Relaxed surfaces of HfTi2Hg4 (I4mm)

Miller indices refer to the conventional cell with roughly a = 3.1 Å, c = 29.0 Å. A slab's termination, or an adsorbate's site, needn't be the most stable one. Unless it was free, the lattice is the bulk crystal's, which may come from another functional.

A (001) slab (1 Hf, 4 Hg and 2 Ti atoms, net moment 0.2 μB), relaxed in r2SCAN with the first 3 atoms held:
7
Lattice="3.0739 0 0 0 3.0739 0 0 0 27.2535" pbc="T T F"
Hg 0 0 6.303
Hf 1.537 1.537 8.375
Hg 0 0 10.511
Ti 1.537 1.537 12.506
Hg 0 0 14.508
Ti 1.537 1.537 16.498
Hg 0 0 18.391

A (001) slab with H added as an adsorbate (1 H, 4 Hf, 16 Hg and 8 Ti atoms, net moment 0.4 μB), relaxed in r2SCAN with the first 12 atoms held:
29
Lattice="6.1479 0 0 0 6.1479 0 0 0 27.2535" pbc="T T F"
Hg 0 0 6.303
Hg 3.074 0 6.303
Hg 0 3.074 6.303
Hg 3.074 3.074 6.303
Hf 1.537 1.537 8.375
Hf 4.611 1.537 8.375
Hf 1.537 4.611 8.375
Hf 4.611 4.611 8.375
Hg 0 0 10.511
Hg 3.074 0 10.511
Hg 0 3.074 10.511
Hg 3.074 3.074 10.511
Ti 1.561 1.561 12.508
Ti 4.587 1.56 12.508
Ti 1.56 4.587 12.508
Ti 4.588 4.588 12.508
Hg 0 0 14.44
Hg 3.074 0.001 14.536
Hg 0.001 3.074 14.536
Hg 3.074 3.074 14.604
Ti 1.436 1.436 16.529
Ti 4.714 1.436 16.529
Ti 1.436 4.714 16.529
Ti 4.714 4.714 16.529
Hg 3.074 3.074 18.255
Hg 3.076 0.001 18.409
Hg 0.001 3.076 18.409
Hg 0.001 0.001 18.785
H 0.006 0.006 20.475

A (001) slab with H added as an adsorbate (1 H, 4 Hf, 16 Hg and 8 Ti atoms, net moment 0.5 μB), relaxed in r2SCAN with the first 16 atoms held:
29
Lattice="6.1479 0 0 0 6.1479 0 0 0 27.2535" pbc="T T F"
Hg 0 0 6.338
Hg 3.074 0 6.338
Hg 0 3.074 6.338
Hg 3.074 3.074 6.338
Ti 1.537 1.537 8.231
Ti 4.611 1.537 8.231
Ti 1.537 4.611 8.231
Ti 4.611 4.611 8.231
Hg 0 0 10.224
Hg 3.074 0 10.224
Hg 0 3.074 10.224
Hg 3.074 3.074 10.224
Ti 1.537 1.537 12.233
Ti 4.611 1.537 12.233
Ti 1.537 4.611 12.233
Ti 4.611 4.611 12.233
Hg 6.147 3.075 14.246
Hg 3.075 6.147 14.246
Hg 0 0 14.256
Hg 3.074 3.074 14.253
Hf 1.52 1.52 16.388
Hf 4.628 1.521 16.392
Hf 1.521 4.628 16.392
Hf 4.629 4.629 16.397
Hg 3.073 3.073 18.438
Hg 3.078 0.002 18.459
Hg 0.002 3.078 18.459
Hg 0.004 0.004 18.701
H 0.028 0.028 20.395

A (001) slab with H added as an adsorbate (1 H, 4 Hf, 16 Hg and 8 Ti atoms, net moment 0.5 μB), relaxed in r2SCAN with the first 16 atoms held:
29
Lattice="6.1479 0 0 0 6.1479 0 0 0 27.2535" pbc="T T F"
Hg 0 0 6.338
Hg 3.074 0 6.338
Hg 0 3.074 6.338
Hg 3.074 3.074 6.338
Ti 1.537 1.537 8.231
Ti 4.611 1.537 8.231
Ti 1.537 4.611 8.231
Ti 4.611 4.611 8.231
Hg 0 0 10.224
Hg 3.074 0 10.224
Hg 0 3.074 10.224
Hg 3.074 3.074 10.224
Ti 1.537 1.537 12.233
Ti 4.611 1.537 12.233
Ti 1.537 4.611 12.233
Ti 4.611 4.611 12.233
Hg 0 0.018 14.25
Hg 0 3.056 14.25
Hg 3.074 0.023 14.257
Hg 3.074 3.051 14.257
Hf 1.537 4.611 16.336
Hf 4.611 4.611 16.336
Hf 1.504 1.537 16.484
Hf 4.644 1.537 16.484
Hg 3.074 3.085 18.461
Hg 3.074 6.136 18.461
Hg 0 3.101 18.584
Hg 0 6.12 18.584
H 0 4.611 19.807

A (001) slab (4 Hf, 16 Hg and 8 Ti atoms, net moment 0.8 μB), relaxed in r2SCAN with the first 12 atoms held:
28
Lattice="6.1479 0 0 0 6.1479 0 0 0 27.2535" pbc="T T F"
Hg 0 0 6.303
Hg 3.074 0 6.303
Hg 0 3.074 6.303
Hg 3.074 3.074 6.303
Hf 1.537 1.537 8.375
Hf 4.611 1.537 8.375
Hf 1.537 4.611 8.375
Hf 4.611 4.611 8.375
Hg 0 0 10.511
Hg 3.074 0 10.511
Hg 0 3.074 10.511
Hg 3.074 3.074 10.511
Ti 1.543 1.543 12.51
Ti 4.605 1.542 12.511
Ti 1.542 4.605 12.511
Ti 4.606 4.606 12.511
Hg 0.001 0.001 14.49
Hg 3.074 0 14.507
Hg 0 3.074 14.507
Hg 3.074 3.074 14.519
Ti 1.525 1.525 16.503
Ti 4.625 1.524 16.502
Ti 1.524 4.625 16.502
Ti 4.625 4.625 16.502
Hg 0.001 0.001 18.42
Hg 3.076 0.001 18.39
Hg 0.001 3.076 18.39
Hg 3.076 3.076 18.368

A (001) slab with OH added as an adsorbate (1 H, 4 Hf, 16 Hg, 1 O and 8 Ti atoms, net moment 0.7 μB), relaxed in r2SCAN with the first 12 atoms held:
30
Lattice="6.1479 0 0 0 6.1479 0 0 0 27.2535" pbc="T T F"
Hg 0 0 6.303
Hg 3.074 0 6.303
Hg 0 3.074 6.303
Hg 3.074 3.074 6.303
Hf 1.537 1.537 8.375
Hf 4.611 1.537 8.375
Hf 1.537 4.611 8.375
Hf 4.611 4.611 8.375
Hg 0 0 10.511
Hg 3.074 0 10.511
Hg 0 3.074 10.511
Hg 3.074 3.074 10.511
Ti 1.558 1.538 12.502
Ti 4.588 1.538 12.503
Ti 1.56 4.61 12.512
Ti 4.588 4.61 12.513
Hg 0.001 0.011 14.476
Hg 0 3.062 14.48
Hg 3.071 0.015 14.561
Hg 3.071 3.059 14.565
Ti 1.45 4.615 16.486
Ti 4.691 4.616 16.476
Ti 1.402 1.532 16.565
Ti 4.744 1.532 16.556
Hg 3.078 3.081 18.294
Hg 3.078 6.139 18.304
Hg 0.001 0.023 18.589
Hg 0.002 3.048 18.58
O 6.011 4.605 20.258
H 0.681 4.604 20.77

A (001) slab with OH added as an adsorbate (1 H, 4 Hf, 16 Hg, 1 O and 8 Ti atoms, net moment 0.4 μB), relaxed in r2SCAN with the first 16 atoms held:
30
Lattice="6.1479 0 0 0 6.1479 0 0 0 27.2535" pbc="T T F"
Hg 0 0 6.338
Hg 3.074 0 6.338
Hg 0 3.074 6.338
Hg 3.074 3.074 6.338
Ti 1.537 1.537 8.231
Ti 4.611 1.537 8.231
Ti 1.537 4.611 8.231
Ti 4.611 4.611 8.231
Hg 0 0 10.224
Hg 3.074 0 10.224
Hg 0 3.074 10.224
Hg 3.074 3.074 10.224
Ti 1.537 1.537 12.233
Ti 4.611 1.537 12.233
Ti 1.537 4.611 12.233
Ti 4.611 4.611 12.233
Hg 0.015 0.015 14.249
Hg 3.058 3.058 14.245
Hg 3.056 0.017 14.251
Hg 0.017 3.056 14.251
Hf 4.614 4.614 16.288
Hf 4.605 1.539 16.396
Hf 1.539 4.605 16.396
Hf 1.519 1.519 16.515
Hg 0.044 0.044 18.534
Hg 3.069 3.069 18.467
Hg 6.119 3.098 18.511
Hg 3.098 6.119 18.511
O 4.921 4.921 20.007
H 5.092 5.092 20.942

A (001) slab with OH added as an adsorbate (1 H, 4 Hf, 16 Hg, 1 O and 8 Ti atoms, net moment 0.8 μB), relaxed in r2SCAN with the first 12 atoms held:
30
Lattice="6.1479 0 0 0 6.1479 0 0 0 27.2535" pbc="T T F"
Hg 0 0 6.303
Hg 3.074 0 6.303
Hg 0 3.074 6.303
Hg 3.074 3.074 6.303
Hf 1.537 1.537 8.375
Hf 4.611 1.537 8.375
Hf 1.537 4.611 8.375
Hf 4.611 4.611 8.375
Hg 0 0 10.511
Hg 3.074 0 10.511
Hg 0 3.074 10.511
Hg 3.074 3.074 10.511
Ti 1.543 1.543 12.499
Ti 4.606 1.542 12.507
Ti 1.542 4.606 12.507
Ti 4.603 4.603 12.518
Hg 0.012 0.012 14.492
Hg 3.062 0.016 14.526
Hg 0.016 3.062 14.526
Hg 3.064 3.064 14.548
Ti 4.647 1.514 16.519
Ti 1.514 4.647 16.519
Ti 4.643 4.643 16.457
Ti 1.473 1.473 16.602
Hg 3.074 3.074 18.356
Hg 6.121 3.111 18.473
Hg 3.111 6.121 18.473
Hg 0.064 0.064 18.564
O 5.024 5.024 20.091
H 5.235 5.235 21.009
